Relaxed structures: Im-3m Ta(110) on P31c Si3N4(10-10)

6 cells of Ta(110) on 1 of Si3N4(10-10), with [1-1-1] along [0001]; the film is strained by −1.6% and −4.0% in the plane and +3.1% along its normal. The learned potential PET-MAD placed the film on the substrate, for up to three pairs of terminations. DFT then relaxed up to 6 Å on each side of the interface, with the rest of the substrate held and the rest of the film rigid, and the same atoms of each slab alone.

The interface (N48Si36Ta30), relaxed in r2SCAN+rVV10:
114
Lattice="5.6136 0 0 0 7.7442 0 0 0 44.8" pbc="T T F"
N 0.843 6.242 6.794
N 1.518 1.291 6.977
N 2.784 3.973 7.375
Si 0.678 0.008 7.485
Si 1.839 5.329 7.677
Si 1.753 2.566 7.986
Si 4.159 3.574 8.644
N 0.137 2.799 8.882
N 5.445 0 9.027
N 3.015 2.407 9.184
N 1.544 5.553 9.35
N 4.273 5.07 9.549
Si 5.596 6.179 9.804
Si 5.58 1.431 10.072
Si 2.796 5.232 10.467
Si 2.785 2.238 10.834
N 1.443 1.181 11.046
N 4.348 1.651 11.333
N 2.494 3.848 11.438
N 0.181 6.541 11.492
N 2.994 6.516 11.587
Si 1.587 7.454 11.948
Si 4.447 6.429 12.534
Si 4.447 1.629 13.077
Si 2.806 4.094 13.106
N 4.337 4.9 13.35
N 3.025 2.452 13.634
N 1.644 0 13.655
N 4.45 0 13.655
N 0.218 2.452 13.676
N 1.53 4.9 13.96
Si 1.64 1.629 14.233
Si 5.612 4.094 14.205
Si 1.64 6.429 14.777
Si 4.447 7.431 15.355
N 0.218 6.5 15.768
N 3.025 6.536 15.789
N 5.298 3.872 15.891
N 1.53 1.687 15.966
N 4.337 1.158 16.271
Si 5.612 2.301 16.542
Si 5.612 5.221 16.926
Si 2.806 1.349 17.091
Si 2.806 6.173 17.475
N 1.53 5.03 17.746
N 2.491 0 18.126
N 4.337 5.559 18.051
N 3.025 2.628 18.249
N 0.218 2.664 18.228
Si 1.64 3.558 18.662
Si 4.447 2.557 19.241
Si 2.806 0.222 19.812
Si 4.447 5.501 19.784
N 4.337 1.028 20.057
N 3.025 6.324 20.341
N 1.644 3.872 20.362
N 4.45 3.872 20.362
N 0.218 6.324 20.383
N 1.53 1.028 20.667
Si 5.612 0.222 20.911
Si 1.64 5.501 20.94
Si 1.652 2.557 21.477
Si 4.452 3.557 22.066
N 0.238 2.639 22.472
N 3.038 2.639 22.491
N 5.311 0.01 22.611
N 1.511 5.561 22.664
N 4.325 5.04 22.975
Si 5.608 6.179 23.264
Si 0.036 1.364 23.63
Si 2.787 5.26 23.776
Si 2.807 2.284 24.18
N 1.525 1.157 24.515
N 4.385 1.773 24.742
N 2.475 3.878 24.779
N 2.97 6.56 24.907
N 0.181 6.483 24.971
Si 1.581 7.431 25.554
Si 4.357 6.445 25.908
Si 4.622 1.758 26.456
Si 2.582 4.058 26.466
N 4.503 0.03 27.007
N 3.019 2.397 27.042
N 3.969 5.077 26.97
Ta 0.422 0.602 28.487
Ta 3.149 0.716 28.529
Ta 1.367 3.185 28.509
Ta 2.209 5.815 28.458
Ta 4.225 3.337 28.607
Ta 5.043 5.899 28.629
Ta 2.287 1.992 30.922
Ta 5.09 1.978 30.941
Ta 0.398 4.548 30.921
Ta 3.194 4.596 30.942
Ta 1.331 7.137 30.91
Ta 4.135 7.175 30.951
Ta 0.38 0.694 33.31
Ta 3.186 0.694 33.31
Ta 1.315 3.275 33.31
Ta 4.122 3.275 33.31
Ta 2.251 5.857 33.31
Ta 5.058 5.857 33.31
Ta 2.253 1.988 35.732
Ta 5.06 1.988 35.732
Ta 0.382 4.569 35.732
Ta 3.188 4.569 35.732
Ta 1.317 7.15 35.732
Ta 4.124 7.15 35.732
Ta 0.384 0.699 38.02
Ta 3.19 0.699 38.02
Ta 1.319 3.28 38.02
Ta 4.126 3.28 38.02
Ta 2.255 5.862 38.02
Ta 5.061 5.862 38.02

The strained slab of Im-3m Ta(110) alone (Ta30), relaxed in r2SCAN+rVV10:
30
Lattice="5.6136 0 0 0 7.7442 0 0 0 23.04" pbc="T T F"
Ta 0.41 0.708 6.842
Ta 3.216 0.708 6.842
Ta 1.345 3.289 6.842
Ta 4.152 3.289 6.842
Ta 2.281 5.871 6.842
Ta 5.088 5.871 6.842
Ta 2.281 1.999 9.158
Ta 5.088 1.999 9.158
Ta 0.41 4.58 9.158
Ta 3.217 4.58 9.158
Ta 1.346 7.162 9.158
Ta 4.152 7.162 9.158
Ta 0.41 0.709 11.521
Ta 3.217 0.709 11.521
Ta 1.346 3.29 11.521
Ta 4.153 3.29 11.521
Ta 2.281 5.871 11.521
Ta 5.088 5.871 11.521
Ta 2.284 2.002 13.943
Ta 5.09 2.002 13.943
Ta 0.412 4.583 13.943
Ta 3.219 4.583 13.943
Ta 1.348 7.165 13.943
Ta 4.155 7.165 13.943
Ta 0.414 0.714 16.232
Ta 3.221 0.714 16.232
Ta 1.35 3.295 16.232
Ta 4.157 3.295 16.232
Ta 2.285 5.876 16.232
Ta 5.092 5.876 16.232

The interface (N48Si36Ta30), relaxed in r2SCAN+rVV10:
114
Lattice="5.6136 0 0 0 7.7442 0 0 0 43.2" pbc="T T F"
Si 5.57 0.753 6.507
N 1.598 1.053 6.649
N 2.188 3.832 6.783
N 4.275 1.631 6.979
N 0.08 6.882 6.998
Si 2.639 2.337 7.131
N 2.951 6.314 7.355
Si 1.681 7.311 7.609
Si 2.659 4.718 8.098
Si 4.455 6.425 8.118
Si 4.406 1.581 8.797
N 4.346 4.861 8.794
N 2.893 2.305 8.948
N 0.167 2.429 9.286
N 1.585 7.73 9.278
N 4.462 7.704 9.292
N 1.467 4.974 9.412
Si 5.582 4.106 9.723
Si 1.6 1.611 9.81
Si 1.617 6.413 10.362
Si 4.442 7.4 10.965
N 0.223 6.506 11.383
N 3.018 6.502 11.361
N 1.53 1.687 11.531
N 5.298 3.872 11.456
N 4.337 1.158 11.836
Si 5.612 2.301 12.107
Si 5.612 5.221 12.491
Si 2.806 1.349 12.656
Si 2.806 6.173 13.04
N 1.53 5.03 13.311
N 4.337 5.559 13.616
N 2.491 0 13.691
N 3.025 2.628 13.814
N 0.218 2.664 13.793
Si 1.64 3.558 14.227
Si 4.447 2.557 14.805
Si 4.447 5.501 15.349
Si 2.806 0.222 15.377
N 4.337 1.028 15.621
N 1.644 3.872 15.927
N 4.45 3.872 15.927
N 0.218 6.324 15.948
N 3.025 6.324 15.906
N 1.53 1.028 16.232
Si 5.612 0.222 16.476
Si 1.64 5.501 16.505
Si 1.64 2.557 17.048
Si 4.447 3.558 17.626
N 0.218 2.628 18.04
N 3.025 2.664 18.061
N 5.298 0 18.162
N 1.53 5.559 18.238
N 4.337 5.03 18.543
Si 5.612 6.173 18.813
Si 5.612 1.349 19.197
Si 2.806 5.221 19.363
Si 2.806 2.301 19.747
N 1.53 1.158 20.017
N 4.335 1.692 20.31
N 2.499 3.885 20.415
N 0.223 6.518 20.496
N 3.042 6.494 20.515
Si 1.649 7.406 20.919
Si 4.459 6.445 21.526
Si 4.451 1.671 22.038
Si 2.797 4.156 22.111
N 4.333 4.949 22.416
N 4.456 0.038 22.608
N 0.209 2.533 22.614
N 3.021 2.492 22.589
N 1.654 7.73 22.598
N 1.54 4.957 23.028
Si 1.615 1.624 23.055
Si 0.012 4.156 23.294
Si 1.661 6.505 23.87
Si 4.426 7.487 24.322
N 1.604 1.665 24.775
N 3.046 6.64 24.876
N 0.267 6.75 24.852
N 4.323 1.35 25.018
N 5.402 3.897 24.999
Si 0.13 2.264 25.409
Si 2.991 2.412 25.501
Ta 3.195 6.521 26.917
Ta 0.409 6.578 26.894
Ta 5.076 4.077 27.074
Ta 2.275 4.029 27.313
Ta 4.283 1.286 27.419
Ta 1.453 1.336 27.452
Ta 1.37 5.299 29.611
Ta 4.179 5.282 29.594
Ta 2.405 0.074 29.696
Ta 5.218 0.058 29.693
Ta 0.468 2.708 29.674
Ta 3.28 2.7 29.676
Ta 1.417 1.395 32.054
Ta 4.224 1.395 32.054
Ta 2.353 3.977 32.054
Ta 5.16 3.977 32.054
Ta 0.482 6.558 32.054
Ta 3.289 6.558 32.054
Ta 2.355 0.107 34.476
Ta 5.162 0.107 34.476
Ta 0.484 2.689 34.476
Ta 3.291 2.689 34.476
Ta 1.419 5.27 34.476
Ta 4.226 5.27 34.476
Ta 1.421 1.4 36.765
Ta 4.228 1.4 36.765
Ta 2.357 3.982 36.765
Ta 5.164 3.982 36.765
Ta 0.486 6.563 36.765
Ta 3.293 6.563 36.765
